Relaxed structures from a DFT study of H2O adsorbed on Si-terminated Mo3Si(110)

They can include metastable forms and reference structures, such as a clean host or a free molecule. Learned potentials proposed many of the starting structures, and made any amorphous part.

A slab (H2Mo48OSi24), relaxed in rev-vdW-DF2 with the first 32 atoms held:
75
Lattice="11.9807 0 0 -3.9936 11.2955 0 0 0 22.5" pbc="T T F"
Si 5.99 0 6
Si 9.984 1.412 6
Si 1.997 2.824 6
Si 5.99 4.236 6
Si -1.997 5.648 6
Si 1.997 7.06 6
Si 5.99 8.472 6
Si -1.997 9.884 6
Mo 0.499 0.706 6.865
Mo 3.494 0.706 6.865
Mo -0.499 3.53 6.865
Mo 8.486 3.53 6.865
Mo 4.493 6.354 6.865
Mo 7.488 6.354 6.865
Mo 0.499 9.178 6.865
Mo 3.494 9.178 6.865
Mo 7.987 0.706 7.729
Mo 5.99 2.118 7.729
Mo 3.994 3.53 7.729
Mo 1.997 4.942 7.729
Mo 0 6.354 7.729
Mo -1.997 7.766 7.729
Mo 7.987 9.178 7.729
Mo 5.99 10.589 7.729
Mo 1.498 2.118 8.594
Mo 10.483 2.118 8.594
Mo 6.489 4.942 8.594
Mo 9.485 4.942 8.594
Mo 2.496 7.766 8.594
Mo 5.491 7.766 8.594
Mo -1.498 10.589 8.594
Mo 1.498 10.589 8.594
Si 0.008 0.015 9.435
Si 3.984 1.402 9.437
Si 7.998 2.837 9.435
Si -0.002 4.232 9.446
Si 4 5.664 9.437
Si 7.981 7.047 9.438
Si 0.013 8.483 9.437
Si 3.985 9.872 9.435
Mo 9.427 0.625 10.321
Mo 6.551 0.792 10.316
Mo 5.432 3.445 10.315
Mo 2.542 3.624 10.316
Mo 1.434 6.265 10.331
Mo -1.425 6.427 10.315
Mo -2.556 9.093 10.314
Mo 6.55 9.263 10.315
Mo 1.996 0.7 11.152
Mo 0.001 2.122 11.168
Mo 9.987 3.533 11.17
Mo 7.984 4.939 11.155
Mo 5.992 6.358 11.158
Mo 3.995 7.77 11.158
Mo 2.001 9.181 11.159
Mo 0.004 10.593 11.157
Mo 4.463 2.05 12.103
Mo 7.535 2.184 12.102
Mo 3.549 5.02 12.092
Mo 8.437 7.713 12.104
Mo -0.445 7.845 12.086
Mo 4.444 10.52 12.099
Mo 7.534 10.654 12.101
Mo 0.417 4.838 12.195
Si 6.039 0.061 12.688
Si 9.939 1.347 12.692
Si 2.077 2.864 12.661
Si 5.948 4.176 12.685
Si -1.979 5.738 12.668
Si 1.949 6.994 12.688
Si 6.033 8.537 12.687
Si -2.039 9.824 12.683
O 0.275 4.675 14.567
H -0.262 3.874 14.73
H 1.179 4.451 14.865

A slab (H2Mo48OSi24), relaxed in rev-vdW-DF2 with the first 32 atoms held:
75
Lattice="11.9807 0 0 -3.9936 11.2955 0 0 0 22.5" pbc="T T F"
Si 5.99 0 6
Si 9.984 1.412 6
Si 1.997 2.824 6
Si 5.99 4.236 6
Si -1.997 5.648 6
Si 1.997 7.06 6
Si 5.99 8.472 6
Si -1.997 9.884 6
Mo 0.499 0.706 6.865
Mo 3.494 0.706 6.865
Mo -0.499 3.53 6.865
Mo 8.486 3.53 6.865
Mo 4.493 6.354 6.865
Mo 7.488 6.354 6.865
Mo 0.499 9.178 6.865
Mo 3.494 9.178 6.865
Mo 7.987 0.706 7.729
Mo 5.99 2.118 7.729
Mo 3.994 3.53 7.729
Mo 1.997 4.942 7.729
Mo 0 6.354 7.729
Mo -1.997 7.766 7.729
Mo 7.987 9.178 7.729
Mo 5.99 10.589 7.729
Mo 1.498 2.118 8.594
Mo 10.483 2.118 8.594
Mo 6.489 4.942 8.594
Mo 9.485 4.942 8.594
Mo 2.496 7.766 8.594
Mo 5.491 7.766 8.594
Mo -1.498 10.589 8.594
Mo 1.498 10.589 8.594
Si 0.01 0.013 9.435
Si 3.992 1.409 9.442
Si 7.993 2.841 9.437
Si -0.006 4.222 9.438
Si 4.008 5.659 9.437
Si 7.979 7.048 9.434
Si 0.009 8.486 9.435
Si 3.983 9.874 9.438
Mo 9.424 0.622 10.315
Mo 6.534 0.8 10.318
Mo 5.425 3.436 10.336
Mo 2.57 3.603 10.318
Mo 1.438 6.268 10.315
Mo -1.437 6.44 10.316
Mo -2.554 9.095 10.318
Mo 6.551 9.264 10.316
Mo 2.001 0.708 11.164
Mo -0.004 2.115 11.154
Mo 9.986 3.534 11.159
Mo 7.991 4.949 11.155
Mo 5.996 6.36 11.155
Mo 3.997 7.769 11.159
Mo 1.995 9.173 11.154
Mo 0.001 10.594 11.164
Mo 7.542 2.198 12.091
Mo 0.449 4.89 12.105
Mo 3.552 5.019 12.091
Mo 8.44 7.701 12.101
Mo -0.453 7.833 12.102
Mo 4.461 10.525 12.105
Mo 7.536 10.656 12.102
Mo 4.407 1.996 12.21
Si 6.065 0.039 12.668
Si 9.941 1.353 12.685
Si 2.008 2.907 12.668
Si 5.953 4.183 12.685
Si -1.954 5.715 12.687
Si 1.955 6.999 12.685
Si 6.04 8.534 12.687
Si -2.04 9.823 12.688
O 4.351 1.916 14.548
H 5.285 1.874 14.835
H 4.019 2.791 14.833

A slab (H2Mo48OSi24), relaxed in rev-vdW-DF2 with the first 32 atoms held:
75
Lattice="11.9807 0 0 -3.9936 11.2955 0 0 0 22.5" pbc="T T F"
Si 5.99 0 6
Si 9.984 1.412 6
Si 1.997 2.824 6
Si 5.99 4.236 6
Si -1.997 5.648 6
Si 1.997 7.06 6
Si 5.99 8.472 6
Si -1.997 9.884 6
Mo 0.499 0.706 6.865
Mo 3.494 0.706 6.865
Mo -0.499 3.53 6.865
Mo 8.486 3.53 6.865
Mo 4.493 6.354 6.865
Mo 7.488 6.354 6.865
Mo 0.499 9.178 6.865
Mo 3.494 9.178 6.865
Mo 7.987 0.706 7.729
Mo 5.99 2.118 7.729
Mo 3.994 3.53 7.729
Mo 1.997 4.942 7.729
Mo 0 6.354 7.729
Mo -1.997 7.766 7.729
Mo 7.987 9.178 7.729
Mo 5.99 10.589 7.729
Mo 1.498 2.118 8.594
Mo 10.483 2.118 8.594
Mo 6.489 4.942 8.594
Mo 9.485 4.942 8.594
Mo 2.496 7.766 8.594
Mo 5.491 7.766 8.594
Mo -1.498 10.589 8.594
Mo 1.498 10.589 8.594
Si 0.012 0.012 9.437
Si 3.983 1.398 9.439
Si 7.994 2.838 9.437
Si -0.01 4.223 9.438
Si 4.003 5.66 9.438
Si 7.978 7.045 9.438
Si 0.008 8.484 9.439
Si 3.983 9.868 9.44
Mo 9.424 0.619 10.309
Mo 6.55 0.788 10.315
Mo 5.429 3.445 10.317
Mo 2.553 3.614 10.321
Mo 1.438 6.27 10.32
Mo -1.438 6.434 10.323
Mo -2.555 9.09 10.318
Mo 6.547 9.262 10.314
Mo 1.996 0.704 11.164
Mo -0.006 2.112 11.158
Mo 9.98 3.521 11.159
Mo 7.986 4.939 11.163
Mo 5.991 6.354 11.163
Mo 3.995 7.768 11.164
Mo 1.999 9.18 11.165
Mo 0.001 10.589 11.163
Mo 4.448 2.052 12.105
Mo 7.541 2.176 12.098
Mo 0.455 4.877 12.109
Mo 3.543 5.01 12.105
Mo 8.439 7.7 12.105
Mo -0.45 7.835 12.105
Mo 4.469 10.556 12.112
Mo 7.525 10.659 12.1
Si 6.04 0.065 12.687
Si 9.95 1.36 12.725
Si 2.043 2.89 12.692
Si 5.948 4.168 12.687
Si -1.949 5.712 12.696
Si 1.953 6.998 12.691
Si 6.035 8.539 12.687
Si -2.047 9.821 12.688
H 10.496 3.18 14.421
O 10.491 2.235 14.698
H -0.542 2.01 14.802

A slab (H2Mo48OSi24), relaxed in rev-vdW-DF2 with the first 32 atoms held:
75
Lattice="11.9807 0 0 -3.9936 11.2955 0 0 0 22.5" pbc="T T F"
Si 5.99 0 6
Si 9.984 1.412 6
Si 1.997 2.824 6
Si 5.99 4.236 6
Si -1.997 5.648 6
Si 1.997 7.06 6
Si 5.99 8.472 6
Si -1.997 9.884 6
Mo 0.499 0.706 6.865
Mo 3.494 0.706 6.865
Mo -0.499 3.53 6.865
Mo 8.486 3.53 6.865
Mo 4.493 6.354 6.865
Mo 7.488 6.354 6.865
Mo 0.499 9.178 6.865
Mo 3.494 9.178 6.865
Mo 7.987 0.706 7.729
Mo 5.99 2.118 7.729
Mo 3.994 3.53 7.729
Mo 1.997 4.942 7.729
Mo 0 6.354 7.729
Mo -1.997 7.766 7.729
Mo 7.987 9.178 7.729
Mo 5.99 10.589 7.729
Mo 1.498 2.118 8.594
Mo 10.483 2.118 8.594
Mo 6.489 4.942 8.594
Mo 9.485 4.942 8.594
Mo 2.496 7.766 8.594
Mo 5.491 7.766 8.594
Mo -1.498 10.589 8.594
Mo 1.498 10.589 8.594
Si 0.011 0.016 9.44
Si 3.985 1.399 9.438
Si 7.997 2.839 9.439
Si -0.009 4.224 9.439
Si 4.003 5.661 9.438
Si 7.98 7.045 9.437
Si 0.011 8.485 9.438
Si 3.982 9.872 9.436
Mo 9.427 0.622 10.315
Mo 6.549 0.793 10.317
Mo 5.431 3.449 10.321
Mo 2.555 3.614 10.32
Mo 1.442 6.27 10.323
Mo -1.435 6.439 10.318
Mo -2.556 9.095 10.314
Mo 6.551 9.264 10.309
Mo 1.995 0.704 11.164
Mo -0.001 2.115 11.165
Mo 9.984 3.529 11.163
Mo 7.989 4.944 11.164
Mo 5.994 6.361 11.157
Mo 4.001 7.772 11.159
Mo 1.999 9.18 11.163
Mo 0 10.589 11.163
Mo 4.444 2.049 12.105
Mo 7.535 2.182 12.105
Mo 0.45 4.872 12.105
Mo 3.541 5.005 12.109
Mo 8.433 7.708 12.1
Mo -0.453 7.832 12.105
Mo 4.455 10.52 12.098
Mo 7.512 10.623 12.113
Si 6.04 0.062 12.687
Si 9.939 1.344 12.687
Si 2.04 2.886 12.691
Si 5.944 4.17 12.692
Si -1.954 5.716 12.688
Si 1.953 6.993 12.696
Si 6.027 8.521 12.724
Si -2.045 9.819 12.687
H 4.487 7.401 14.411
O 5.376 7.718 14.693
H 5.901 6.898 14.797
